Relaxed structures from a DFT study of interstitial H near the interface of amorphous HfO2 on amorphous In3GaZn2O8

They can include metastable forms and reference structures, such as a clean host or a free molecule. Learned potentials proposed many of the starting structures, and made any amorphous part.

A periodic cell (Ga10HHf40In30O160Zn20, net moment 1 μB), relaxed in r2SCAN:
261
Lattice="11 0 0 0 11 0 0 0 26.6804" pbc="T T T"
O 4.333 5.723 0.323
In 1.725 9.254 0.282
O 5.064 10.988 0.507
Ga 0.832 4.078 0.743
O 3.476 8.249 0.723
O 10.497 5.382 0.893
In 9.617 1.828 0.951
Zn 5.052 1.863 1.068
O 0.412 7.765 1.12
O 6.978 5.292 1.429
Zn 6.902 7.391 1.426
O 7.42 9.64 1.472
O 8.854 7.332 1.571
In 9.624 9.379 1.803
O 0.555 2.612 1.898
O 0.71 10.189 1.922
O 1.929 5.03 2.006
In 4.848 9.499 1.972
In 1.843 0.951 2.058
In 3.658 6.484 2.11
Zn 7.226 0.393 2.292
In 8.869 5.261 2.32
O 3.55 2.162 2.394
Ga 0.734 6.452 2.413
O 9.237 0.395 2.477
O 6.386 2.245 2.516
Zn 5.919 4.103 2.48
O 9.113 3.195 2.742
O 5.383 7.597 2.758
O 3.133 10.405 2.966
Zn 3.01 3.778 3.326
O 2.124 7.319 3.308
O 4.579 5.007 3.484
O 5.799 10.682 3.548
O 10.512 5.878 3.663
Zn 4.296 0.887 3.784
In 1.567 9.228 3.768
Zn 7.745 2.409 3.946
O 10.284 9.069 3.897
In 10.957 3.425 3.96
O 0.7 1.296 4.217
O 7.881 5.626 4.217
In 9.975 0.117 4.52
In 5.766 6.577 4.66
In 9.245 7.367 4.68
O 8.027 0.679 4.939
O 1.841 3.845 4.858
O 7.279 8.076 4.921
In 6.655 9.937 5.342
O 3.535 1.409 5.426
O 7.038 3.088 5.643
O 9.771 3.67 5.647
Ga 8.067 4.652 5.829
O 3.869 6.894 5.751
O 1.885 9.178 5.837
In 1.558 1.412 6.176
In 2.603 5.257 6.211
O 6.295 5.471 6.346
O 4.754 9.729 6.376
O 10.737 0.118 6.521
O 9.888 8.01 6.551
Ga 3.413 8.445 6.608
Ga 4.254 0.461 6.832
Zn 5.473 3.582 6.818
In 7.64 1.451 6.931
Zn 0.318 9.235 6.97
O 7.487 10.38 7.221
O 5.574 1.581 7.414
O 8.782 5.382 7.42
O 0.986 5.586 7.433
O 3.787 4.17 7.485
In 10.528 4.039 7.664
O 2.722 0.445 7.83
O 0.837 2.362 7.932
Ga 9.107 7.131 7.917
O 9.059 2.344 8.102
Zn 6.453 6.045 8.139
O 2.987 8.123 8.436
In 10.336 0.614 8.559
O 6.352 4.063 8.782
O 7.515 7.613 8.754
O 0.542 9.773 8.883
Zn 1.362 6.69 8.97
In 7.038 9.75 9.115
O 10.361 7.053 9.27
Zn 5.404 1.341 9.402
Zn 2.111 2.096 9.362
In 2.652 10.02 9.416
In 4.348 4.462 9.509
O 4.898 10.426 9.631
O 7.263 1.163 9.747
O 9.09 10.047 9.747
In 8.011 3.343 9.764
O 10.021 4.276 9.806
O 5.324 6.411 9.754
O 3.993 2.474 9.923
O 2.678 5.632 10.16
Ga 10.529 8.805 10.268
O 10.421 1.243 10.523
In 3.698 7.425 10.525
O 2.277 0.551 10.736
O 1.286 7.853 10.727
Ga 9.783 5.947 10.776
In 6.984 7.118 11.008
O 1.637 3.036 11.174
O 7.979 5.303 11.164
O 6.6 9.149 11.152
In 8.544 0.57 11.276
O 9.149 7.691 11.347
In 10.599 3.063 11.61
O 3.465 9.161 11.594
Ga 5.092 10.159 11.595
O 8.461 2.724 11.802
Zn 0.744 0.396 11.856
In 3.51 1.949 11.946
In 2.018 4.881 12.046
O 10.872 9.675 12.07
O 4.024 4.081 12.153
O 10.844 5.265 12.184
O 5.418 0.949 12.286
O 5.343 6.849 12.489
In 1.446 8.332 12.764
Zn 8.184 4.349 12.871
H 6.04 3.256 13.112
In 9.189 8.8 13.127
O 8.09 10.695 13.07
O 10.794 1.518 13.158
Ga 4.829 5.279 13.227
O 2.421 6.493 13.404
O 2.582 1 13.579
O 6.336 4.045 13.596
O 5.173 9.861 13.65
O 1.212 3.921 13.934
O 10.759 7.546 13.905
Zn 5.861 8.06 13.963
O 7.724 7.724 14.061
Hf 6.363 0.394 14.23
O 9.205 4.689 14.417
Hf 0.067 5.639 14.4
Zn 3.363 10.386 14.359
Zn 9.757 0.73 14.688
Hf 1.163 2.057 14.693
O 2.252 8.783 14.712
O 4.394 5.33 15.013
O 5.237 1.976 15.065
O 8.064 0.433 15.43
Hf 3.121 7.013 15.407
O 0.456 10.961 15.392
Zn 8.334 6.751 15.552
O 10.404 2.453 15.662
O 4.902 7.99 15.665
Hf 5.794 3.909 15.804
O 1.531 5.856 15.934
O 2.468 2.425 16.218
O 5.799 10.769 16.153
O 6.984 5.448 16.325
O 10.039 5.991 16.265
O 3.085 10.765 16.303
O 7.488 2.83 16.353
Hf 9.25 3.914 16.422
Hf 1.338 9.761 16.676
Hf 4.327 1.231 16.838
O 7.641 7.948 17.045
Hf 5.808 8.947 17.2
Hf 7.795 0.952 17.342
O 4.689 3.436 17.334
O 2.5 7.856 17.311
O 10.796 8.316 17.385
O 0.111 4.115 17.609
Hf 0.645 6.447 17.704
O 9.481 10.705 17.674
Hf 1.984 3.336 17.915
O 8.618 4.672 18.208
O 5.936 1.296 18.301
O 9.223 2.095 18.272
Hf 7.083 6.043 18.324
Hf 9.033 8.829 18.34
O 5.298 7.397 18.413
O 4.489 9.913 18.52
O 7.218 10.048 18.506
O 1.282 10.687 18.479
O 3.361 1.908 18.659
O 2.184 5.179 18.744
O 0.886 2.142 19.129
Hf 10.477 0.573 19.252
O 5.976 4.835 19.311
Hf 10.036 3.688 19.447
Hf 3.593 8.159 19.37
Hf 5.244 3.017 19.456
O 10.669 5.879 19.514
O 8.335 7.2 19.487
O 1.473 7.718 19.735
O 10.003 9.494 20.005
Hf 5.896 10.707 20.037
Hf 2.5 0.684 20.081
O 6.83 2.459 20.504
O 4.516 1.049 20.716
O 9.822 1.95 20.722
O 8.696 4.515 20.724
Hf 1.52 5.782 20.662
O 3.618 6.595 20.661
O 2.716 9.713 20.723
O 5.086 9.048 20.908
O 0.639 0.187 21.011
O 0.477 4 21.043
O 4.283 3.703 21.133
Hf 9.285 6.356 21.151
Hf 0.7 9.08 21.198
O 7.338 10.666 21.373
O 2.298 1.934 21.707
O 0.096 6.985 21.886
Hf 7.494 3.492 22.011
Hf 0.317 2.146 22.099
O 8.027 7.622 22.093
Hf 4.395 5.505 22.222
O 6.407 5.207 22.381
O 2.257 5.642 22.544
Hf 3.907 9.134 22.594
Hf 4.147 2.154 22.653
Hf 8.209 9.538 22.666
O 1.964 8.566 22.816
O 10.224 9.403 22.795
O 4.186 0.036 23.107
O 8.849 5.362 23.077
O 6.186 2.36 23.246
O 8.9 2.612 23.282
O 4.809 7.368 23.27
O 4.032 4.055 23.616
O 0.603 0.674 23.73
O 0.443 3.253 23.816
Hf 7.254 6.594 23.809
Hf 1.349 6.875 23.839
O 8.617 10.926 24.248
O 7.272 8.656 24.259
Hf 9.728 4.201 24.547
O 3.216 1.842 24.555
Hf 7.518 1.703 24.686
Hf 10.506 10.245 24.701
O 3.753 9.193 24.848
O 6.128 0.186 24.916
O 10.927 5.908 24.897
O 5.752 5.785 24.996
O 2.802 6.301 25.048
O 0.588 8.501 25.241
Hf 4.12 0.116 25.262
Hf 1.176 1.882 25.286
O 8.04 3.512 25.489
O 8.402 6.269 25.487
Hf 3.861 4.298 25.591
Hf 4.484 7.375 25.599
Hf 7.276 9.889 26.081
O 10.839 0.554 26.208
O 10.595 3.11 26.186
O 9.286 9.145 26.211
O 5.298 3.121 26.324
O 2.164 3.514 26.277
Zn 6.75 4.677 26.309
Hf 10.029 7.112 26.352
O 2.381 0.307 26.498
O 6.049 8.274 26.546
O 7.923 0.958 26.636

A periodic cell (Ga10HHf40In30O160Zn20, charge -1), relaxed in r2SCAN:
261
Lattice="11 0 0 0 11 0 0 0 26.6804" pbc="T T T"
O 4.347 5.738 0.308
In 1.725 9.252 0.26
O 5.074 10.992 0.478
Ga 0.826 4.081 0.728
O 3.481 8.263 0.702
In 9.615 1.831 0.935
O 10.48 5.374 0.861
Zn 5.068 1.856 1.081
O 0.425 7.752 1.098
O 6.997 5.299 1.409
Zn 6.903 7.389 1.405
O 8.854 7.34 1.546
O 7.402 9.664 1.467
In 9.613 9.377 1.781
O 0.581 2.602 1.884
O 1.94 5.061 1.942
O 0.702 10.19 1.887
In 1.865 0.945 2.021
In 4.851 9.52 1.957
In 3.656 6.509 2.089
In 8.883 5.254 2.314
Zn 7.231 0.391 2.354
O 9.246 0.391 2.444
O 3.578 2.139 2.428
Ga 0.742 6.453 2.407
O 6.441 2.268 2.459
Zn 5.924 4.114 2.456
O 9.15 3.19 2.726
O 5.385 7.615 2.724
O 3.122 10.404 2.951
Zn 3.024 3.799 3.26
O 2.123 7.332 3.305
O 4.589 5.029 3.448
O 5.756 10.701 3.549
O 10.505 5.896 3.637
In 1.533 9.24 3.728
Zn 4.222 0.859 3.877
Zn 7.749 2.473 3.918
O 10.269 9.061 3.88
In 10.993 3.363 3.972
O 7.881 5.602 4.216
O 0.726 1.248 4.25
In 9.955 0.112 4.484
In 5.755 6.593 4.627
In 9.229 7.359 4.647
O 1.847 3.962 4.744
O 7.992 0.687 4.851
O 7.277 8.089 4.855
In 6.615 9.924 5.321
O 3.551 1.304 5.578
O 6.994 3.115 5.624
O 9.763 3.668 5.625
O 3.842 6.955 5.691
Ga 8.058 4.653 5.85
O 1.843 9.359 5.808
In 2.583 5.303 6.144
In 1.568 1.012 6.232
O 6.321 5.545 6.335
O 10.623 0.003 6.512
O 4.782 9.698 6.464
O 9.886 7.824 6.568
Ga 3.348 8.496 6.569
In 7.636 1.434 6.814
Zn 5.445 3.602 6.834
Ga 4.32 0.419 7.032
Zn 0.245 9.134 6.964
O 7.491 10.372 7.191
O 0.984 5.518 7.433
O 5.632 1.609 7.504
O 3.762 4.247 7.453
In 10.637 3.91 7.601
O 8.771 5.159 7.567
O 0.836 2.176 7.923
Ga 9.134 6.936 7.949
O 2.754 0.265 7.973
O 9.034 2.282 8.037
Zn 6.165 6.155 8.107
O 2.815 8.082 8.305
In 10.275 0.582 8.555
O 6.206 4.184 8.729
O 7.52 7.471 8.742
Zn 1.446 6.697 8.927
O 0.413 9.74 8.876
In 6.976 9.535 9.007
Zn 2.138 1.915 9.349
O 10.413 6.986 9.299
In 8.038 3.639 9.431
Zn 5.57 1.456 9.51
In 4.212 4.471 9.511
In 2.535 9.775 9.557
O 5.163 10.525 9.609
O 8.948 10.052 9.698
O 10.058 4.205 9.842
O 5.192 6.472 9.809
O 3.97 2.446 9.898
O 7.297 1.82 10.225
O 2.57 5.641 10.244
Ga 10.457 8.777 10.262
O 10.32 1.22 10.547
O 2.26 0.452 10.757
Ga 9.812 5.897 10.806
O 1.32 8.047 10.753
In 6.943 7.004 10.998
In 3.676 7.214 11.096
In 8.497 0.452 11.25
O 1.593 2.947 11.209
O 7.995 5.197 11.166
O 6.656 9.043 11.17
O 9.133 7.63 11.319
O 3.58 9.201 11.518
Ga 5.196 10.142 11.545
In 10.535 3.016 11.641
H 7.727 2.579 11.736
Zn 0.709 0.382 11.836
In 3.532 1.915 11.933
O 3.994 4.066 12.13
In 1.981 4.774 12.125
O 10.714 9.697 12.058
O 10.816 5.225 12.234
O 5.418 0.898 12.271
O 8.468 2.605 12.387
O 5.311 6.763 12.532
In 1.289 8.379 12.824
Zn 8.044 4.45 13.017
In 9.062 8.75 13.105
O 8.027 10.638 13.063
O 10.847 1.498 13.173
O 2.5 6.593 13.234
Ga 4.909 5.114 13.284
O 2.626 1.014 13.603
O 5.213 9.849 13.68
O 6.365 4.173 13.818
O 10.674 7.534 13.913
O 1.213 3.947 14.004
O 7.684 7.56 14.018
Zn 5.854 8.036 13.973
Hf 6.352 0.439 14.218
Zn 3.397 10.38 14.336
Hf 0.005 5.63 14.441
O 9.201 4.692 14.5
Zn 9.769 0.757 14.677
Hf 1.192 2.04 14.712
O 2.23 8.8 14.684
O 4.28 5.316 15.035
O 5.209 1.962 15.112
O 8.074 0.478 15.398
Hf 3.135 7.017 15.366
O 0.478 10.974 15.4
Zn 8.297 6.706 15.589
O 10.426 2.451 15.668
O 4.899 7.994 15.677
Hf 5.812 3.925 15.79
O 1.503 5.938 15.887
O 2.469 2.396 16.246
O 5.853 10.782 16.178
O 10.029 6 16.324
O 3.122 10.741 16.291
O 7.485 2.845 16.395
O 6.924 5.486 16.411
Hf 9.269 3.885 16.468
Hf 1.367 9.77 16.674
Hf 4.341 1.227 16.854
O 7.656 7.986 17.023
Hf 5.82 8.961 17.199
Hf 7.794 0.952 17.322
O 2.529 7.865 17.304
O 4.644 3.445 17.364
O 10.821 8.336 17.384
O 0.153 4.123 17.612
Hf 0.663 6.465 17.704
O 9.485 10.718 17.66
Hf 2.039 3.344 17.929
O 9.252 2.11 18.247
O 8.626 4.672 18.235
O 5.949 1.301 18.312
Hf 9.047 8.838 18.327
Hf 7.074 6.047 18.368
O 5.323 7.416 18.435
O 4.5 9.927 18.523
O 7.232 10.052 18.518
O 1.299 10.697 18.476
O 3.37 1.894 18.681
O 2.204 5.208 18.737
O 0.909 2.153 19.133
Hf 10.493 0.587 19.233
Hf 5.243 3.021 19.448
Hf 10.063 3.697 19.446
O 5.98 4.845 19.368
Hf 3.601 8.171 19.356
O 10.685 5.886 19.514
O 8.36 7.219 19.483
O 1.478 7.728 19.724
O 10.015 9.511 19.992
Hf 5.912 10.725 20.038
Hf 2.509 0.687 20.092
O 6.84 2.462 20.494
O 4.529 1.062 20.725
O 9.833 1.956 20.706
O 8.723 4.519 20.733
Hf 1.534 5.793 20.655
O 3.626 6.617 20.664
O 2.726 9.714 20.718
O 5.104 9.067 20.911
O 0.645 0.193 21.006
O 0.497 4.008 21.042
O 4.272 3.709 21.127
Hf 9.301 6.364 21.147
Hf 0.707 9.088 21.189
O 7.354 10.69 21.374
O 2.301 1.938 21.713
O 0.11 6.993 21.881
Hf 7.498 3.499 21.994
Hf 0.32 2.151 22.092
O 8.029 7.626 22.077
Hf 4.406 5.509 22.212
O 6.416 5.213 22.372
O 2.268 5.649 22.538
Hf 4.154 2.163 22.648
Hf 3.917 9.139 22.584
Hf 8.217 9.541 22.65
O 1.971 8.573 22.807
O 10.233 9.402 22.781
O 4.185 0.041 23.096
O 8.862 5.379 23.072
O 6.193 2.368 23.231
O 8.915 2.621 23.258
O 4.82 7.373 23.264
O 4.043 4.065 23.612
O 0.607 0.679 23.716
O 0.449 3.26 23.806
Hf 7.26 6.603 23.8
Hf 1.356 6.882 23.831
O 7.282 8.666 24.244
O 8.631 10.934 24.218
O 3.221 1.848 24.544
Hf 9.733 4.21 24.536
Hf 7.533 1.702 24.659
Hf 10.509 10.25 24.687
O 3.76 9.199 24.835
O 6.136 0.192 24.888
O 10.935 5.912 24.884
O 5.762 5.788 24.983
O 2.807 6.311 25.041
Hf 4.127 0.123 25.247
O 0.589 8.505 25.224
Hf 1.181 1.886 25.273
O 8.038 3.518 25.46
O 8.406 6.273 25.471
Hf 3.863 4.308 25.587
Hf 4.496 7.381 25.585
Hf 7.275 9.907 26.075
O 10.849 0.556 26.19
O 10.596 3.106 26.171
O 9.284 9.154 26.195
O 5.286 3.129 26.333
O 2.163 3.516 26.262
Zn 6.751 4.671 26.297
Hf 10.03 7.112 26.343
O 2.389 0.314 26.485
O 6.061 8.278 26.523
O 7.941 0.961 26.591

A periodic cell (Ga10HHf40In30O160Zn20, charge -1), relaxed in r2SCAN:
261
Lattice="11 0 0 0 11 0 0 0 26.6804" pbc="T T T"
O 4.328 5.713 0.311
In 1.722 9.251 0.28
O 5.06 10.977 0.487
Ga 0.823 4.075 0.735
O 3.474 8.241 0.706
In 9.605 1.825 0.943
O 10.482 5.37 0.873
Zn 5.044 1.852 1.062
O 0.417 7.745 1.103
O 6.973 5.285 1.42
Zn 6.897 7.387 1.422
O 7.413 9.638 1.463
O 8.849 7.326 1.55
In 9.619 9.368 1.799
O 0.543 2.606 1.882
O 0.702 10.175 1.911
O 1.923 5.023 1.999
In 4.837 9.492 1.96
In 1.821 0.945 2.084
In 3.658 6.473 2.102
Zn 7.228 0.378 2.314
In 8.865 5.255 2.314
O 3.539 2.156 2.387
Ga 0.737 6.449 2.412
O 9.238 0.385 2.462
O 6.378 2.23 2.506
Zn 5.921 4.092 2.478
O 9.103 3.186 2.728
O 5.379 7.59 2.748
O 3.124 10.396 2.956
Zn 3.007 3.772 3.333
O 2.129 7.318 3.298
O 4.576 4.997 3.474
O 5.783 10.667 3.537
O 10.512 5.863 3.653
Zn 4.29 0.884 3.775
In 1.564 9.222 3.782
Zn 7.74 2.41 3.938
O 10.278 9.05 3.892
In 10.953 3.419 3.954
O 0.7 1.284 4.202
O 7.875 5.603 4.215
In 9.973 0.102 4.514
In 5.758 6.556 4.662
In 9.244 7.352 4.688
O 8.015 0.66 4.908
O 1.84 3.824 4.87
O 7.274 8.051 4.918
In 6.638 9.912 5.323
O 3.526 1.381 5.424
O 7.031 3.072 5.642
O 9.772 3.669 5.644
Ga 8.064 4.635 5.835
O 3.866 6.867 5.764
O 1.882 9.162 5.853
In 1.55 1.397 6.175
In 2.603 5.228 6.236
O 6.298 5.453 6.354
O 4.752 9.697 6.39
O 10.73 0.115 6.521
O 9.901 7.972 6.567
Ga 3.405 8.416 6.627
Ga 4.247 0.431 6.827
Zn 5.469 3.564 6.839
In 7.642 1.417 6.899
Zn 0.306 9.235 6.975
O 7.489 10.349 7.196
O 5.576 1.552 7.398
O 3.783 4.149 7.526
O 8.778 5.334 7.456
O 0.986 5.553 7.468
In 10.53 4.013 7.662
O 2.728 0.435 7.847
Ga 9.126 7.087 7.93
O 0.828 2.335 7.959
O 9.058 2.326 8.069
Zn 6.442 6.026 8.145
O 2.978 8.102 8.46
In 10.344 0.624 8.576
O 6.337 4.046 8.795
O 7.531 7.574 8.764
O 0.533 9.78 8.894
Zn 1.388 6.691 8.985
In 7.014 9.681 9.064
Zn 2.155 2.078 9.343
O 10.372 6.999 9.295
Zn 5.407 1.298 9.373
In 2.643 10 9.44
In 4.346 4.45 9.556
O 4.907 10.389 9.627
O 7.272 1.152 9.729
In 8.002 3.289 9.718
O 9.086 10.007 9.705
O 5.338 6.405 9.76
O 4.018 2.439 9.926
O 9.966 4.199 9.877
O 2.68 5.656 10.19
Ga 10.531 8.782 10.273
O 10.282 1.313 10.565
In 3.732 7.42 10.579
O 2.235 0.555 10.737
Ga 9.768 5.926 10.803
O 1.27 7.894 10.755
In 6.981 7.1 11.034
In 8.498 0.41 11.242
O 1.68 3.053 11.165
O 7.98 5.271 11.206
O 6.639 9.158 11.155
O 9.145 7.678 11.354
In 10.669 3.1 11.64
O 3.471 9.179 11.607
Ga 5.112 10.151 11.598
Zn 0.701 0.419 11.852
O 8.048 2.605 11.912
In 3.542 1.957 11.954
H 7.095 2.461 12.073
O 4.062 4.095 12.108
In 2.076 4.887 12.086
O 10.815 9.709 12.071
O 10.863 5.254 12.182
O 5.455 0.94 12.264
O 5.269 6.843 12.468
In 1.398 8.371 12.789
Zn 8.111 4.436 12.966
O 10.752 1.58 13.146
In 9.15 8.775 13.147
O 8.102 10.681 13.105
Ga 4.996 5.182 13.22
O 2.237 6.49 13.471
O 2.575 0.997 13.563
O 5.187 9.867 13.653
O 6.417 4.167 13.762
O 1.227 3.902 13.937
O 10.714 7.572 13.933
O 7.683 7.635 14.017
Zn 5.824 8.037 13.956
Hf 6.351 0.421 14.248
O 9.308 4.626 14.409
Hf 0.118 5.663 14.405
Zn 3.372 10.386 14.352
Zn 9.746 0.728 14.684
Hf 1.17 2.046 14.704
O 2.257 8.79 14.712
O 4.341 5.341 14.977
O 5.22 1.967 15.077
O 0.451 10.941 15.345
O 8.053 0.455 15.435
Hf 3.121 6.984 15.396
Zn 8.328 6.751 15.559
O 10.425 2.412 15.697
Hf 5.834 3.939 15.744
O 4.889 7.996 15.667
O 1.544 5.836 15.975
O 2.46 2.431 16.216
O 5.791 10.768 16.155
O 10.046 6.002 16.258
O 3.078 10.787 16.291
O 7.507 2.85 16.361
Hf 9.287 3.909 16.417
O 6.971 5.486 16.359
Hf 1.348 9.764 16.655
Hf 4.332 1.257 16.833
O 7.649 7.979 17.026
Hf 5.807 8.953 17.192
Hf 7.797 0.976 17.346
O 4.677 3.442 17.32
O 2.5 7.866 17.313
O 10.798 8.33 17.38
O 0.123 4.123 17.612
Hf 0.644 6.465 17.716
O 9.484 10.722 17.663
Hf 2.006 3.355 17.912
O 8.632 4.681 18.199
O 5.936 1.305 18.295
O 9.229 2.105 18.279
Hf 7.088 6.045 18.333
Hf 9.033 8.846 18.331
O 5.304 7.407 18.416
O 4.488 9.919 18.518
O 7.22 10.061 18.506
O 1.284 10.697 18.462
O 3.36 1.919 18.662
O 2.188 5.193 18.755
O 0.894 2.155 19.123
Hf 10.486 0.584 19.24
O 5.98 4.847 19.328
Hf 5.238 3.031 19.431
Hf 10.044 3.696 19.444
Hf 3.589 8.166 19.354
O 10.67 5.882 19.516
O 8.349 7.216 19.477
O 1.463 7.722 19.727
O 10.005 9.51 19.995
Hf 5.897 10.716 20.032
Hf 2.502 0.689 20.072
O 6.826 2.461 20.486
O 4.515 1.054 20.709
O 9.826 1.955 20.719
O 8.692 4.522 20.713
Hf 1.52 5.788 20.663
O 3.615 6.615 20.663
O 2.716 9.713 20.71
O 5.093 9.059 20.905
O 0.644 0.191 21.002
O 0.476 4.007 21.046
O 4.276 3.708 21.118
Hf 9.286 6.36 21.147
Hf 0.699 9.086 21.191
O 7.339 10.677 21.372
O 2.297 1.938 21.699
O 0.096 6.99 21.884
Hf 7.492 3.489 21.994
Hf 0.318 2.148 22.095
O 8.021 7.623 22.081
Hf 4.397 5.505 22.209
O 6.408 5.203 22.372
O 2.26 5.645 22.541
Hf 4.146 2.156 22.641
Hf 3.91 9.131 22.583
Hf 8.208 9.539 22.656
O 1.965 8.568 22.805
O 10.223 9.404 22.784
O 4.174 0.036 23.093
O 8.851 5.366 23.066
O 6.184 2.358 23.228
O 8.899 2.614 23.268
O 4.817 7.364 23.259
O 4.033 4.057 23.603
O 0.601 0.674 23.722
O 0.442 3.254 23.808
Hf 7.251 6.593 23.801
Hf 1.347 6.879 23.836
O 7.272 8.656 24.248
O 8.618 10.927 24.232
O 3.217 1.848 24.545
Hf 9.725 4.2 24.539
Hf 7.516 1.699 24.671
Hf 10.503 10.242 24.695
O 3.762 9.187 24.831
O 6.126 0.183 24.896
O 10.926 5.906 24.886
O 5.752 5.779 24.987
O 2.801 6.301 25.038
Hf 4.114 0.113 25.248
O 0.587 8.5 25.23
Hf 1.174 1.875 25.284
O 8.032 3.511 25.472
O 8.4 6.262 25.471
Hf 3.857 4.289 25.58
Hf 4.484 7.369 25.591
Hf 7.27 9.89 26.074
O 10.833 0.549 26.198
O 10.588 3.101 26.17
O 9.28 9.141 26.196
O 5.291 3.11 26.313
O 2.155 3.515 26.265
Zn 6.743 4.668 26.303
Hf 10.024 7.106 26.344
O 2.374 0.299 26.471
O 6.053 8.264 26.531
O 7.92 0.954 26.613
